AuAlSiSe4 (I-4)

This crystal was modelled from AgAlSiSe4 (I-4; itself a constructed crystal) by replacing Ag by Au.

HSE06: hybrid DFT (our DFT code), gave the structure
r2SCAN: meta-GGA DFT (our DFT code), relaxed for itself
DSH+SOC: dielectric-dependent hybrid DFT (our DFT code), at the HSE06 geometry

Computing times, on virtual CPUs of a shared Intel Xeon server
Method | k-points | One run
HSE06 (our DFT code) | 6×6×6 | 7 min on 4 CPUs
HSE06 (VASP) | 3×3×3 | not given
r2SCAN (our DFT code) | 6×6×6 | 2.1 min on 1 CPU
SCAN (VASP) | 6×6×6 | not given
v2-sregTM (VASP) | 6×6×6 | not given
DSH+SOC (our DFT code) | 4×4×4 | 6.5 min on 6 CPUs
RPA@r2SCAN (VASP) | n/a | not given
One run is the wall time to compute the 7-atom cell from scratch, at fixed geometry with those k-points, plus any analysis of its bands, orbitals and charges, which differs between methods. One run of DSH+SOC (our DFT code) leaves out the run for its permittivity. Semilocal runs correct the energies, forces and stresses of HSE06 (VASP) for a coarse k-mesh, and a single run's time leaves them out. The RPA's time for a cell covers about twenty starts of its program, on the primitive cell and several k-meshes, which count as one run.

DSH is the doubly screened hybrid on PBE, with full exact exchange at short range, a share 1/ε∞ at long range, and a range that follows from the valence electrons' density. By the cell's electronic permittivity in r2SCAN, 1/ε∞ is 13.5%.

The crystal is tetragonal (I-4). Its primitive cell in JSON:
{"lattice_angstrom": [[-2.8494, 2.8494, 5.2398], [2.8494, -2.8494, 5.2398], [2.8494, 2.8494, -5.2398]], "species": ["Al", "Si", "Se", "Se", "Se", "Se", "Au"], "fractional": [[0.25, 0.75, 0.5], [0.5, 0.5, 0.0], [0.415, 0.8657, 0.0142], [0.1343, 0.1485, 0.5494], [0.8515, 0.4008, 0.9858], [0.5992, 0.585, 0.4506], [0.0, 0.0, 0.0]]}

Al has 4 Se at 2.41 Å; Si has 4 Se at 2.29 Å; Au has 4 Se at 2.62 Å.

At 0 K, PBEsol in our DFT code finds no imaginary vibration at the zone centre. The RPA's numerical error is about 5 meV per atom in a crystal with a clear gap and 15 in one without, or at times three times that, so it doesn't resolve smaller differences. In RPA@r2SCAN (VASP), at the HSE06 geometry, this crystal's formation energy from the elements is −0.574 eV/atom.

Property | Method and value
Band gap (eV) | HSE06 gives 2.23, r2SCAN gives 1.66, DSH+SOC gives 2.55
Formation energy (eV/atom) | HSE06 gives −0.564, r2SCAN gives −0.553
Volume per atom (Å³) | HSE06 gives 24.31, r2SCAN gives 24.25
Harmonic-mean electron mass (m_e) | HSE06 gives 0.192, r2SCAN gives 0.192
Harmonic-mean hole mass (m_e) | HSE06 gives 0.93, r2SCAN gives 1.00

In HSE06 the gap is indirect; the conduction edge is mainly Se s and Au s.